Relaxed crystal structures

WMn2B4 (Immm), relaxed in r2SCAN:
{"group": "Immm", "cell": {"a": 3.006, "b": 3.087, "c": 12.867}, "sites": [["W", "2a", 0, 0, 0], ["Mn", "4j", 0.5, 0, 0.1866], ["B", "4i", 0, 0, 0.4287], ["B", "4j", 0.5, 0, 0.3538]]}
